Relaxed surfaces of Te2Ni9Si (P4mm)

Miller indices refer to the conventional cell with roughly a = 3.5 Å, c = 13.6 Å. A slab's termination, or an adsorbate's site, needn't be the most stable one. Unless it was free, the lattice is the bulk crystal's, which may come from another functional.

A (001) slab (9 Ni, 1 Si and 2 Te atoms, net moment 2.3 μB), relaxed in r2SCAN with the first 6 atoms held:
12
Lattice="3.5716 0 0 0 3.5716 0 0 0 24.3889" pbc="T T F"
Ni 0 0 10.524
Si 1.786 1.786 10.51
Ni 1.786 0 12.153
Ni 0 1.786 12.153
Ni 0 0 13.817
Ni 1.786 1.786 13.864
Te 0 0 7.133
Ni 1.786 0 8.875
Ni 0 1.786 8.875
Ni 1.786 0 15.528
Ni 0 1.786 15.528
Te 1.786 1.786 17.264
